Relaxed point defects in BeSnP2 (I-42d)

Each is one defect in a periodic cell, named by the atoms that it adds and removes. Nearby atoms may have rearranged, and its site needn't be the most stable one. Unless it was free, the lattice is the bulk crystal's, which may come from another functional.

One interstitial N atom (Be12NP24Sn12, charge +1), loosely relaxed in r2SCAN:
49
Lattice="2.7038 -8.1115 -5.4369 2.7038 8.1115 -5.4369 8.1115 -2.7038 5.4369" pbc="T T T"
Be 5.446 -2.658 -8.207
Be 5.427 2.675 -7.606
P 4.108 -3.745 -6.89
P 6.765 -1.581 -6.813
P 4.011 1.527 -6.589
Sn 5.51 -5.34 -5.572
Be 2.792 -2.667 -5.553
Sn 10.704 -0.044 -5.587
Be 8.137 -2.678 -5.466
Be 8.19 2.679 -5.351
Sn 5.445 -0.067 -5.322
Be 2.679 2.695 -5.348
Sn 5.409 5.459 -5.347
P 3.663 -6.623 -4.436
P 7.043 -4.022 -4.096
P 12.468 -4.015 -4.111
P 9.2 -1.347 -4.073
P 3.779 -1.422 -4.042
P 7.081 1.331 -4.032
P 3.803 4.055 -4.05
N 2.686 -5.402 -3.764
Sn 5.288 -7.969 -2.752
Be 8.133 -5.392 -2.768
Sn 5.405 -2.745 -2.68
Sn 10.849 -2.683 -2.728
Be 2.727 -0.025 -2.726
Be 8.132 -0.027 -2.688
Sn 10.934 2.581 -2.712
Sn 5.447 2.701 -2.718
P 6.725 -6.415 -1.413
P 9.475 -4.322 -1.389
P 1.391 -1.115 -1.378
P 4.1 1.052 -1.393
P 6.781 4.337 -1.365
P 6.773 -1.112 -1.337
P 9.498 1.038 -1.33
P 4.137 -4.279 -1.138
Sn 8.146 -2.715 0.017
Be 5.425 -0.004 -0.01
Sn 8.144 2.716 -0.018
P 9.825 -6.866 1.017
P 6.503 1.363 1.329
P 6.588 -4.116 1.406
P 9.737 -1.367 1.405
P 4.292 -1.262 1.4
Be 5.393 -2.724 2.678
Sn 8.106 0.013 2.695
P 6.715 -1.63 3.989
Be 8.035 -2.746 5.298

One interstitial N atom (Be12NP24Sn12, charge +3), loosely relaxed in r2SCAN:
49
Lattice="2.7038 -8.1115 -5.4369 2.7038 8.1115 -5.4369 8.1115 -2.7038 5.4369" pbc="T T T"
Be 5.46 -2.647 -8.23
Be 5.412 2.683 -7.545
P 4.097 -3.736 -6.9
P 6.745 -1.589 -6.803
P 3.983 1.516 -6.582
Sn 5.543 -5.279 -5.617
Be 2.81 -2.653 -5.586
Sn 10.687 -0.111 -5.598
Be 8.127 -2.681 -5.499
Be 2.673 2.713 -5.354
Be 8.187 2.657 -5.357
Sn 5.431 -0.069 -5.317
Sn 5.409 5.459 -5.35
P 3.692 -6.592 -4.407
P 7.056 -4.019 -4.077
P 12.482 -4.008 -4.105
P 3.759 -1.431 -4.034
P 9.183 -1.363 -4.05
P 7.072 1.327 -4.026
P 3.801 4.061 -4.049
N 2.702 -5.41 -3.716
Be 8.149 -5.402 -2.768
Be 8.062 5.373 -2.792
Sn 5.31 -8.004 -2.729
Sn 5.41 -2.725 -2.679
Sn 10.846 -2.704 -2.722
Be 2.72 -0.022 -2.745
Be 8.113 -0.02 -2.679
Sn 10.903 2.597 -2.696
Sn 5.444 2.707 -2.736
P 6.757 -6.432 -1.395
P 9.466 -4.336 -1.381
P 1.402 -1.1 -1.376
P 4.089 1.059 -1.377
P 6.786 4.345 -1.358
P 6.768 -1.096 -1.334
P 9.493 1.039 -1.331
P 4.159 -4.268 -1.135
Sn 8.143 -2.71 0.002
Be 5.424 0.007 -0.009
Sn 8.146 2.717 -0.024
P 9.842 -6.886 1.051
P 6.505 1.37 1.326
P 6.585 -4.091 1.406
P 9.743 -1.374 1.395
P 4.304 -1.26 1.397
Sn 8.117 0.017 2.653
P 6.736 -1.638 3.987
Be 8.018 -2.78 5.252

One interstitial N atom (Be12NP24Sn12, atomic moments summing to 0.4 μB), loosely relaxed in r2SCAN:
49
Lattice="2.7038 -8.1115 -5.4369 2.7038 8.1115 -5.4369 8.1115 -2.7038 5.4369" pbc="T T T"
Be 5.452 -2.655 -8.199
Be 5.415 2.681 -7.616
P 4.11 -3.741 -6.884
P 6.782 -1.574 -6.82
P 4.006 1.539 -6.583
Be 2.782 -2.665 -5.554
Sn 5.483 -5.365 -5.544
Be 8.131 -2.674 -5.463
Be 8.187 2.683 -5.361
Sn 5.419 5.47 -5.352
Sn 5.451 -0.07 -5.336
Be 2.671 2.705 -5.346
P 3.657 -6.643 -4.395
P 7.046 -4.031 -4.1
P 12.475 -4.01 -4.103
P 9.202 -1.337 -4.084
P 3.778 -1.421 -4.044
P 7.081 1.337 -4.036
P 3.805 4.061 -4.049
N 2.664 -5.4 -3.766
Sn 5.328 -7.997 -2.835
Be 8.123 -5.395 -2.759
Sn 5.405 -2.755 -2.679
Sn 10.847 -2.672 -2.729
Be 2.721 -0.03 -2.718
Be 8.142 -0.019 -2.695
Sn 5.443 2.703 -2.707
Be 8.107 5.377 -2.742
P 6.717 -6.421 -1.415
P 9.475 -4.318 -1.391
P 1.38 -1.115 -1.374
P 6.784 -1.107 -1.352
P 4.095 1.048 -1.381
P 9.502 1.049 -1.338
P 6.784 4.334 -1.35
P 4.128 -4.285 -1.144
Sn 8.015 -8.126 -0.144
Sn 8.132 -2.723 0.022
Be 5.435 -0.019 -0.013
Sn 8.155 2.707 -0.006
P 9.817 -6.838 1.031
P 6.495 1.358 1.336
P 6.534 -4.08 1.398
P 9.735 -1.366 1.408
P 4.366 -1.325 1.394
Sn 8.211 -5.507 2.659
Sn 8.101 0.007 2.714
P 6.718 -1.647 4.015
Be 8.058 -2.743 5.309

One interstitial N atom (Be12NP24Sn12, charge +2, atomic moments summing to 0.6 μB), loosely relaxed in r2SCAN:
49
Lattice="2.7038 -8.1115 -5.4369 2.7038 8.1115 -5.4369 8.1115 -2.7038 5.4369" pbc="T T T"
Be 5.452 -2.653 -8.218
Be 5.427 2.679 -7.575
P 4.096 -3.74 -6.898
P 6.755 -1.589 -6.807
P 3.998 1.524 -6.589
Sn 5.528 -5.301 -5.602
Be 2.802 -2.659 -5.569
Sn 10.694 -0.091 -5.599
Be 8.134 -2.681 -5.48
Be 2.677 2.704 -5.351
Be 8.186 2.666 -5.353
Sn 5.439 -0.068 -5.324
Sn 5.407 5.458 -5.347
P 3.682 -6.611 -4.42
P 7.049 -4.022 -4.086
P 12.476 -4.011 -4.108
P 9.193 -1.356 -4.058
P 3.77 -1.424 -4.039
P 7.071 1.328 -4.029
P 3.802 4.056 -4.049
N 2.691 -5.405 -3.738
Be 8.141 -5.398 -2.768
Be 8.082 5.381 -2.773
Sn 5.302 -7.994 -2.733
Sn 5.412 -2.731 -2.679
Sn 10.849 -2.697 -2.724
Be 2.723 -0.022 -2.735
Be 8.124 -0.02 -2.684
Sn 10.911 2.598 -2.695
Sn 5.444 2.705 -2.721
P 6.743 -6.425 -1.402
P 9.469 -4.33 -1.385
P 1.398 -1.105 -1.376
P 4.09 1.055 -1.383
P 6.783 4.341 -1.364
P 6.772 -1.1 -1.336
P 9.495 1.038 -1.329
P 4.152 -4.272 -1.14
Sn 8.142 -2.714 0.009
Be 5.424 0.004 -0.009
Sn 8.146 2.719 -0.023
P 9.824 -6.876 1.038
P 6.506 1.369 1.325
P 6.582 -4.106 1.402
P 9.74 -1.371 1.396
P 4.299 -1.263 1.397
Sn 8.111 0.014 2.673
P 6.729 -1.636 3.983
Be 8.027 -2.758 5.277

One interstitial Ni atom (Be12NiP24Sn12, charge +2, atomic moments summing to 1.6 μB), loosely relaxed in r2SCAN:
49
Lattice="2.7038 -8.1115 -5.4369 2.7038 8.1115 -5.4369 8.1115 -2.7038 5.4369" pbc="T T T"
Be 5.514 -2.664 -8.115
P 4.046 -3.821 -6.885
P 6.783 -1.597 -6.773
P 4.103 1.593 -6.833
Sn 5.392 -5.427 -5.45
Be 2.809 2.658 -5.484
Be 8.095 -2.697 -5.414
Sn 5.43 0.009 -5.408
Sn 10.782 0.013 -5.397
Be 2.728 8.074 -5.447
P 3.763 -6.772 -4.086
P 12.441 -4.132 -4.106
P 6.995 -4.047 -4.095
P 3.769 -1.34 -4.106
P 7.078 1.352 -4.062
P 3.928 4.03 -4.127
P 9.201 -1.376 -4.044
Sn 5.407 -8.086 -2.725
Be 2.716 -5.398 -2.746
Be 8.057 -5.385 -2.718
Sn 5.384 -2.695 -2.733
Sn 10.817 -2.744 -2.692
Be 2.713 0.033 -2.743
Be 8.117 -0.033 -2.676
Sn 5.439 2.64 -2.672
Be 8.099 5.394 -2.736
P 6.753 -6.48 -1.351
P 4.057 -4.336 -1.365
P 9.423 -4.328 -1.358
P 6.735 -1.066 -1.359
P 1.368 -1.042 -1.389
P 4.036 1.059 -1.354
P 6.708 4.376 -1.388
P 9.38 -9.806 -1.283
P 9.483 1.112 -1.294
Sn 2.766 -2.635 -0.066
Be 5.415 -5.393 0.003
Be 10.783 -5.376 -0.033
Sn 8.091 -2.675 -0.018
Be 5.384 -0.011 -0.006
Sn 7.98 2.746 -0.05
P 9.745 -6.753 1.35
P 6.495 -4.048 1.368
P 4.332 -1.335 1.375
P 9.71 -1.263 1.374
P 6.406 1.35 1.364
Ni 9.789 1.345 1.396
Sn 8.136 -5.381 2.711
Sn 7.938 -0.072 2.794

One interstitial Ni atom (Be12NiP24Sn12, charge +4, atomic moments summing to 1.5 μB), loosely relaxed in r2SCAN:
49
Lattice="2.7038 -8.1115 -5.4369 2.7038 8.1115 -5.4369 8.1115 -2.7038 5.4369" pbc="T T T"
Be 5.43 -2.698 -8.156
Sn 8.113 0.002 -8.145
Be 5.399 2.707 -8.143
P 4.112 -3.758 -6.785
P 6.747 -1.618 -6.807
P 4.053 1.644 -6.81
Be 2.708 -8.101 -5.42
Sn 5.429 -5.419 -5.411
Be 2.723 -2.712 -5.42
Be 8.09 -2.682 -5.422
Sn 5.414 0.016 -5.431
Sn 10.812 0.008 -5.41
Be 2.716 2.699 -5.411
Be 8.108 2.685 -5.429
Sn 5.419 5.406 -5.415
P 3.788 -6.758 -4.081
P 7.059 -4.05 -4.088
P 12.477 -4.021 -4.057
P 3.769 -1.329 -4.102
P 9.188 -1.349 -4.081
P 7.024 1.367 -4.081
P 3.769 4.063 -4.095
Be 8.082 -5.388 -2.67
Sn 5.336 -2.77 -2.747
Sn 10.816 -2.681 -2.711
Be 2.722 -0.03 -2.66
Be 8.085 0.005 -2.742
Sn 5.4 2.722 -2.725
P 6.772 -6.497 -1.371
P 9.511 -4.385 -1.408
P 6.777 -1.132 -1.415
P 4.065 1.085 -1.375
P 9.453 1.12 -1.403
P 6.727 4.388 -1.4
P 9.44 -9.763 -1.344
P 4.04 -4.358 -1.347
P 1.366 -1.059 -1.341
Sn 8.124 -2.856 -0.011
Be 5.381 -0.008 0.006
Sn 8.115 2.862 0.007
Ni 8.093 -0.017 0.085
P 9.768 -6.764 1.341
P 9.684 -1.338 1.299
P 6.559 1.32 1.288
P 6.459 -4.09 1.364
P 4.345 -1.345 1.353
Sn 8.179 -5.368 2.7
Be 5.409 -2.693 2.725
Sn 8.119 0.005 2.877

One interstitial Ni atom (Be12NiP24Sn12, charge +1, atomic moments summing to 0.8 μB), loosely relaxed in r2SCAN:
49
Lattice="2.7038 -8.1115 -5.4369 2.7038 8.1115 -5.4369 8.1115 -2.7038 5.4369" pbc="T T T"
Be 5.422 -2.707 -8.171
Sn 8.113 -0.001 -8.152
P 4.102 -3.761 -6.766
P 6.752 -1.625 -6.799
P 4.056 1.641 -6.811
Be 8.109 -2.7 -5.452
Sn 5.405 0.013 -5.457
Sn 5.431 -5.419 -5.412
Be 2.716 -2.701 -5.429
Sn 10.811 0.006 -5.424
P 3.789 -6.765 -4.075
P 7.055 -4.048 -4.071
P 12.454 -4.043 -4.061
P 9.192 -1.363 -4.089
P 3.767 -1.327 -4.092
P 7.024 1.36 -4.096
P 3.777 4.057 -4.09
Be 8.113 0.004 -2.778
Be 2.711 -5.409 -2.735
Be 8.11 -5.404 -2.685
Sn 5.367 -2.72 -2.741
Sn 10.817 -2.691 -2.72
Be 2.711 -0.005 -2.691
Sn 5.404 2.708 -2.736
P 6.768 -6.492 -1.359
P 4.047 -4.335 -1.357
P 9.49 -4.349 -1.368
P 1.357 -1.068 -1.351
P 6.791 -1.093 -1.413
P 4.065 1.082 -1.362
P 9.441 1.094 -1.397
P 6.744 4.351 -1.387
P 9.436 -9.766 -1.33
Be 5.406 -5.416 -0.018
Sn 8.108 -2.779 0.001
Sn 2.711 -2.7 -0.002
Be 0.009 -0.004 0.006
Be 5.414 -0.011 -0.012
Be 10.819 0.018 -0.029
Sn 8.12 2.783 -0.014
Ni 8.079 -0.029 0.278
P 9.738 -1.322 1.332
P 6.503 1.337 1.331
P 9.75 -6.758 1.354
P 6.468 -4.076 1.365
P 4.336 -1.34 1.354
Sn 8.142 -5.391 2.699
Be 5.404 -2.699 2.696
Sn 8.111 0.002 2.875

One interstitial Ni atom (Be12NiP24Sn12, charge +3, atomic moments summing to 1 μB), loosely relaxed in r2SCAN:
49
Lattice="2.7038 -8.1115 -5.4369 2.7038 8.1115 -5.4369 8.1115 -2.7038 5.4369" pbc="T T T"
Be 5.511 -2.665 -8.103
P 4.039 -3.82 -6.894
P 6.787 -1.605 -6.782
P 4.113 1.582 -6.839
Sn 5.385 -5.419 -5.45
Be 2.817 2.652 -5.482
Be 8.103 -2.704 -5.41
Sn 5.442 0.002 -5.401
Sn 10.782 0.012 -5.386
Be 2.725 8.065 -5.441
P 3.758 -6.774 -4.096
P 12.439 -4.149 -4.12
P 6.994 -4.047 -4.103
P 3.769 -1.338 -4.113
P 7.084 1.349 -4.062
P 3.927 4.016 -4.142
P 9.199 -1.381 -4.049
Sn 5.404 -8.084 -2.716
Be 2.715 -5.396 -2.736
Be 8.052 -5.381 -2.714
Sn 5.388 -2.691 -2.734
Sn 10.823 -2.75 -2.689
Be 2.721 0.038 -2.727
Be 8.121 -0.041 -2.665
Sn 5.441 2.639 -2.669
Be 8.098 5.393 -2.731
P 6.75 -6.476 -1.353
P 4.059 -4.335 -1.371
P 9.416 -4.324 -1.365
P 6.731 -1.062 -1.361
P 1.372 -1.039 -1.397
P 4.039 1.059 -1.351
P 6.708 4.377 -1.398
P 9.377 -9.807 -1.291
P 9.487 1.108 -1.296
Sn 2.767 -2.632 -0.051
Sn 7.97 2.742 -0.052
Be 5.414 -5.392 0.015
Be 10.761 -5.36 -0.019
Sn 8.096 -2.665 -0.012
Be 5.387 -0.012 0
P 9.748 -6.753 1.348
P 6.493 -4.04 1.359
P 4.334 -1.331 1.374
P 9.718 -1.254 1.37
P 6.396 1.353 1.359
Ni 9.792 1.355 1.384
Sn 8.127 -5.376 2.719
Sn 7.934 -0.066 2.793

One interstitial Ni atom (Be32NiP64Sn32), relaxed in r2SCAN:
129
Lattice="10.8154 10.8154 0 -10.8154 10.8154 0 0 10.8154 10.8738" pbc="T T T"
Sn -2.701 2.702 -0.001
Be -5.412 10.817 -0.001
Be 0.003 10.825 -0.001
Sn -8.103 13.518 0.003
Sn -2.71 13.489 0
Sn 2.7 18.925 0.001
Ni -2.712 16.235 0.301
P -1.075 4.055 1.348
P -1.077 9.467 1.348
P -6.468 14.873 1.343
P -1.073 14.87 1.344
P 4.325 14.87 1.344
P -4.332 6.762 1.364
P 1.082 6.764 1.363
P -6.486 9.459 1.351
P 4.334 9.462 1.353
P -9.738 12.173 1.368
P -4.343 12.164 1.372
P 1.069 12.177 1.371
P 6.484 12.168 1.365
P -4.338 17.575 1.369
P 1.062 17.578 1.362
P -1.067 20.285 1.353
Be 0.002 2.713 2.718
Sn -2.707 5.405 2.711
Sn 2.709 5.405 2.707
Be -5.411 8.114 2.717
Be 0.003 8.12 2.713
Be 5.408 8.125 2.73
Sn -8.114 10.814 2.715
Sn -2.709 10.813 2.718
Sn 2.699 10.815 2.712
Sn 8.11 10.816 2.718
Be -5.411 13.525 2.719
Be -0.004 13.524 2.731
Be 5.404 13.525 2.712
Sn 2.692 16.22 2.707
Be 0.003 18.937 2.718
Sn -2.704 16.221 2.826
P -1.352 7.033 4.069
P -4.056 9.184 4.074
P 1.354 9.188 4.074
P -6.762 12.44 4.079
P -1.362 12.442 4.08
P 4.054 12.438 4.074
P -9.456 14.597 4.072
P -4.071 14.573 4.106
P 1.354 14.597 4.079
P 6.759 14.593 4.068
P -6.758 17.84 4.078
P 4.048 17.842 4.072
P -1.334 17.868 4.106
P -4.044 19.998 4.079
P 1.354 20.002 4.078
P -1.352 23.257 4.075
Sn 0.007 5.411 5.429
Be -2.7 8.122 5.427
Be 2.706 8.121 5.429
Sn -5.402 10.813 5.435
Sn 0.002 10.814 5.432
Sn 5.412 10.811 5.429
Be -8.113 13.527 5.436
Be 2.706 13.526 5.433
Be 8.108 13.525 5.427
Sn 0.014 16.221 5.45
Sn 5.407 16.215 5.43
Be 2.705 18.934 5.435
Sn 0 21.629 5.437
Be -2.705 13.52 5.452
Sn -5.415 16.218 5.452
Be -2.701 18.94 5.452
P -1.63 9.47 6.799
P -3.782 12.164 6.796
P 1.626 12.169 6.784
P -7.044 14.87 6.815
P -1.625 14.875 6.809
P 3.78 14.871 6.804
P -9.181 17.576 6.779
P -3.783 17.575 6.793
P 1.637 17.578 6.796
P 7.032 17.582 6.768
P -7.034 20.282 6.799
P -1.623 20.284 6.814
P 3.781 20.282 6.801
P -3.777 22.977 6.781
P 1.626 22.983 6.785
P -1.626 25.686 6.785
Sn 0.006 8.121 8.144
Be 2.703 10.822 8.148
Be 8.109 16.231 8.115
Sn 5.408 18.922 8.149
Sn -5.416 24.312 8.148
Sn -0.008 24.336 8.146
Be -2.703 10.821 8.157
Sn -0.001 13.516 8.156
Be -2.705 16.229 8.159
Be 2.712 16.229 8.16
Sn -5.414 18.927 8.156
Sn 0.002 18.927 8.161
Be -2.704 21.638 8.156
Be 2.703 21.636 8.153
Sn 5.4 24.329 8.16
Be 2.696 27.047 8.159
P -1.35 11.889 9.515
P -4.06 15.142 9.515
P 1.355 15.141 9.515
P -6.763 17.3 9.515
P -1.349 17.297 9.514
P 4.072 17.294 9.511
P -9.462 20.558 9.514
P -4.057 20.551 9.515
P 1.356 20.551 9.519
P 6.75 20.555 9.506
P -6.765 22.696 9.516
P -1.342 22.702 9.504
P 4.05 22.704 9.517
P -4.052 25.959 9.48
P 1.335 25.962 9.509
P -1.357 28.103 9.482
Be 0.004 10.827 10.872
Be -5.411 16.231 10.871
Be 0.004 16.23 10.872
Sn -2.7 18.924 10.872
Sn 2.719 18.92 10.87
Sn 8.122 18.949 10.872
Be 5.404 21.637 10.873
Sn 2.694 24.336 10.869
Be -5.387 27.042 10.863
Be -0.018 27.05 10.865

One interstitial Fe atom (Be12FeP24Sn12, charge +2, atomic moments summing to 3.5 μB), loosely relaxed in r2SCAN:
49
Lattice="2.7038 -8.1115 -5.4369 2.7038 8.1115 -5.4369 8.1115 -2.7038 5.4369" pbc="T T T"
Be 5.429 -2.704 -8.157
Be 5.402 2.697 -8.152
Sn 8.102 0.002 -8.148
P 4.114 -3.767 -6.761
P 6.753 -1.619 -6.787
P 4.045 1.636 -6.784
Be 2.714 -8.092 -5.428
Sn 5.431 -5.434 -5.411
Be 2.721 -2.716 -5.44
Be 8.1 -2.69 -5.442
Sn 5.412 0.011 -5.434
Sn 10.794 0.01 -5.408
Be 2.724 2.741 -5.45
Be 8.115 2.681 -5.448
P 3.783 -6.755 -4.065
P 7.039 -4.044 -4.08
P 9.186 -1.361 -4.072
P 3.765 -1.339 -4.103
P 7.034 1.353 -4.075
P 3.782 4.067 -4.074
P 12.481 -4.012 -4.031
Sn 5.326 -2.759 -2.755
Be 8.121 0.002 -2.755
Be 8.084 -5.397 -2.715
Sn 10.813 -2.679 -2.707
Be 2.735 -0.017 -2.707
Sn 5.413 2.71 -2.738
P 6.769 -6.494 -1.365
P 9.502 -4.386 -1.394
P 6.76 -1.156 -1.407
P 4.073 1.081 -1.373
P 9.485 1.139 -1.422
P 6.737 4.365 -1.379
P 9.428 -9.756 -1.318
P 4.036 -4.353 -1.337
P 1.373 -1.04 -1.335
Sn 8.083 -2.873 -0.026
Sn 2.717 -2.701 0.002
Be 5.384 -0.034 -0.024
Sn 8.149 2.865 0.013
Fe 8.119 0.026 0.059
P 9.665 -1.342 1.318
P 6.519 1.321 1.322
P 9.756 -6.771 1.357
P 6.451 -4.1 1.394
P 4.328 -1.342 1.368
Sn 8.206 -5.344 2.679
Be 5.405 -2.688 2.708
Sn 8.109 0.015 2.899

One interstitial Fe atom (Be12FeP24Sn12, charge +4, atomic moments summing to 3.6 μB), loosely relaxed in r2SCAN:
49
Lattice="2.7038 -8.1115 -5.4369 2.7038 8.1115 -5.4369 8.1115 -2.7038 5.4369" pbc="T T T"
Be 5.444 -2.687 -8.162
P 4.128 -3.747 -6.782
P 6.762 -1.603 -6.81
P 4.074 1.669 -6.792
Be 2.732 -8.068 -5.428
Sn 5.441 -5.418 -5.429
Be 2.734 -2.708 -5.439
Be 8.106 -2.66 -5.439
Sn 5.429 0.026 -5.442
Be 2.748 2.751 -5.441
P 3.799 -6.736 -4.077
P 7.068 -4.04 -4.115
P 3.786 -1.326 -4.114
P 9.201 -1.339 -4.081
P 7.041 1.374 -4.078
P 3.79 4.086 -4.091
P 12.504 -3.985 -4.042
Sn 5.331 -2.798 -2.813
Be 8.119 0.017 -2.764
Sn 5.415 -8.09 -2.715
Be 2.72 -5.395 -2.726
Be 8.081 -5.355 -2.692
Sn 10.84 -2.646 -2.697
Be 2.758 -0.042 -2.687
Sn 5.41 2.731 -2.722
P 6.786 -6.477 -1.381
P 9.531 -4.369 -1.417
P 6.751 -1.144 -1.432
P 4.07 1.094 -1.389
P 9.495 1.162 -1.414
P 6.735 4.41 -1.407
P 9.431 -9.751 -1.326
P 4.054 -4.339 -1.343
P 1.373 -1.031 -1.342
Sn 8.089 -2.887 -0.05
Sn 8.106 -8.081 0.017
Be 5.422 -5.423 -0.016
Sn 2.731 -2.681 -0.004
Be 5.372 -0.016 -0.024
Fe 8.115 0.015 -0.009
Sn 8.162 2.929 -0.015
P 9.648 -1.308 1.277
P 6.599 1.316 1.268
P 9.77 -6.759 1.35
P 6.446 -4.082 1.372
P 4.341 -1.319 1.353
Sn 8.22 -5.311 2.649
Be 5.417 -2.66 2.698
Sn 8.126 0.011 2.916

One interstitial Fe atom (Be12FeP24Sn12, atomic moments summing to 2.1 μB), loosely relaxed in r2SCAN:
49
Lattice="2.7038 -8.1115 -5.4369 2.7038 8.1115 -5.4369 8.1115 -2.7038 5.4369" pbc="T T T"
Be 5.42 -2.711 -8.169
P 4.09 -3.758 -6.766
P 6.757 -1.625 -6.799
P 4.072 1.627 -6.819
Be 8.113 -2.713 -5.459
Be 2.738 2.69 -5.459
Be 2.71 -8.109 -5.433
Sn 5.431 -5.41 -5.421
Be 2.707 -2.7 -5.434
Sn 5.399 -0.001 -5.439
Sn 10.82 0.002 -5.419
P 3.79 -6.761 -4.077
P 7.04 -4.047 -4.075
P 12.45 -4.046 -4.062
P 3.775 -1.357 -4.078
P 9.184 -1.367 -4.097
P 7.027 1.364 -4.101
P 3.775 4.05 -4.092
Be 8.108 -0.002 -2.784
Sn 5.414 -8.111 -2.722
Be 2.712 -5.406 -2.736
Be 8.099 -5.396 -2.701
Sn 5.391 -2.727 -2.725
Sn 10.806 -2.695 -2.716
Be 2.712 -0.02 -2.711
Sn 5.404 2.701 -2.73
P 6.765 -6.489 -1.352
P 4.039 -4.339 -1.352
P 9.467 -4.345 -1.358
P 6.763 -1.045 -1.412
P 9.456 1.045 -1.401
P 4.047 1.082 -1.371
P 6.76 4.339 -1.383
P 9.454 -9.748 -1.341
P 1.365 -1.06 -1.345
Be 5.401 -5.41 -0.019
Sn 2.714 -2.694 0.015
Sn 8.101 -2.743 0.008
Be 5.393 0.021 -0.016
Sn 8.114 2.748 0.011
Fe 8.114 -0.016 0.263
P 9.818 -1.354 1.336
P 6.419 1.365 1.341
P 9.743 -6.747 1.366
P 6.469 -4.065 1.36
P 4.349 -1.333 1.355
Sn 8.124 -5.378 2.723
Be 5.414 -2.697 2.702
Sn 8.125 0.012 2.811

One interstitial Fe atom (Be12FeP24Sn12, charge +1, atomic moments summing to 2.8 μB), loosely relaxed in r2SCAN:
49
Lattice="2.7038 -8.1115 -5.4369 2.7038 8.1115 -5.4369 8.1115 -2.7038 5.4369" pbc="T T T"
Be 5.422 -2.701 -8.165
Be 5.405 2.697 -8.162
Sn 8.111 0.002 -8.149
P 4.1 -3.768 -6.779
P 6.747 -1.615 -6.792
P 4.053 1.641 -6.792
Be 2.714 -8.098 -5.436
Sn 5.431 -5.421 -5.431
Be 2.72 -2.715 -5.441
Be 8.099 -2.686 -5.443
Sn 5.405 0.013 -5.436
Sn 10.811 0.002 -5.425
Be 2.712 2.705 -5.44
Be 8.111 2.683 -5.447
P 3.79 -6.756 -4.074
P 7.044 -4.054 -4.078
P 3.783 -1.357 -4.084
P 9.188 -1.351 -4.071
P 7.027 1.359 -4.073
P 3.777 4.062 -4.08
P 12.464 -4.016 -4.047
Be 8.098 -5.408 -2.704
Sn 5.36 -2.765 -2.742
Sn 10.815 -2.679 -2.702
Be 2.729 -0.031 -2.696
Be 8.103 0.003 -2.74
Sn 5.401 2.711 -2.724
P 6.768 -6.492 -1.357
P 9.491 -4.368 -1.381
P 6.748 -1.112 -1.41
P 4.064 1.081 -1.366
P 9.455 1.13 -1.373
P 6.735 4.381 -1.392
P 9.446 -9.752 -1.344
P 4.037 -4.356 -1.341
P 1.365 -1.062 -1.342
Sn 8.125 -2.824 0.005
Sn 2.713 -2.702 -0.001
Be 5.397 0.003 -0.02
Sn 8.11 2.854 0.003
Fe 8.087 -0.025 0.1
P 9.752 -1.373 1.347
P 6.499 1.366 1.332
P 9.753 -6.762 1.354
P 6.466 -4.084 1.373
P 4.336 -1.337 1.355
Sn 8.162 -5.376 2.701
Be 5.412 -2.689 2.696
Sn 8.131 -0.003 2.823

One interstitial Fe atom (Be12FeP24Sn12, charge +3, atomic moments summing to 4.2 μB), loosely relaxed in r2SCAN:
49
Lattice="2.7038 -8.1115 -5.4369 2.7038 8.1115 -5.4369 8.1115 -2.7038 5.4369" pbc="T T T"
Be 5.432 -2.697 -8.156
Be 5.408 2.702 -8.152
Sn 8.102 0.004 -8.142
P 4.117 -3.766 -6.765
P 6.752 -1.616 -6.785
P 4.059 1.649 -6.775
Be 2.715 -8.086 -5.42
Sn 5.426 -5.436 -5.413
Be 2.722 -2.724 -5.438
Be 8.098 -2.675 -5.438
Sn 5.419 0.013 -5.438
Sn 10.795 0.013 -5.411
Be 2.739 2.739 -5.44
Be 8.117 2.672 -5.45
P 3.787 -6.752 -4.059
P 7.065 -4.059 -4.093
P 9.191 -1.354 -4.058
P 3.774 -1.338 -4.097
P 7.029 1.358 -4.063
P 3.781 4.069 -4.069
P 12.487 -4.003 -4.026
Sn 5.315 -2.814 -2.803
Be 8.108 0 -2.762
Be 8.089 -5.399 -2.708
Sn 10.828 -2.665 -2.698
Be 2.735 -0.042 -2.692
Sn 5.406 2.716 -2.728
P 6.776 -6.495 -1.368
P 9.517 -4.382 -1.4
P 6.736 -1.164 -1.403
P 4.063 1.081 -1.374
P 9.481 1.153 -1.39
P 6.723 4.387 -1.385
P 9.418 -9.766 -1.309
P 4.041 -4.351 -1.325
P 1.362 -1.048 -1.329
Sn 8.076 -2.904 -0.033
Sn 2.714 -2.697 0.01
Be 5.364 -0.04 -0.025
Fe 8.105 0.002 0.013
Sn 8.149 2.912 -0.002
P 9.64 -1.325 1.303
P 6.577 1.307 1.296
P 9.754 -6.773 1.363
P 6.436 -4.097 1.39
P 4.327 -1.336 1.369
Sn 8.205 -5.329 2.655
Be 5.401 -2.681 2.706
Sn 8.108 -0.004 2.928
